Relaxed crystal structures

LiCdSb (P63/mmc), relaxed in r2SCAN:
{"group": "P6_3/mmc", "cell": {"a": 4.779, "c": 7.519}, "sites": [["Li", "2a", 0, 0, 0], ["Cd", "2c", "1/3", "2/3", 0.25], ["Sb", "2d", "1/3", "2/3", 0.75]]}
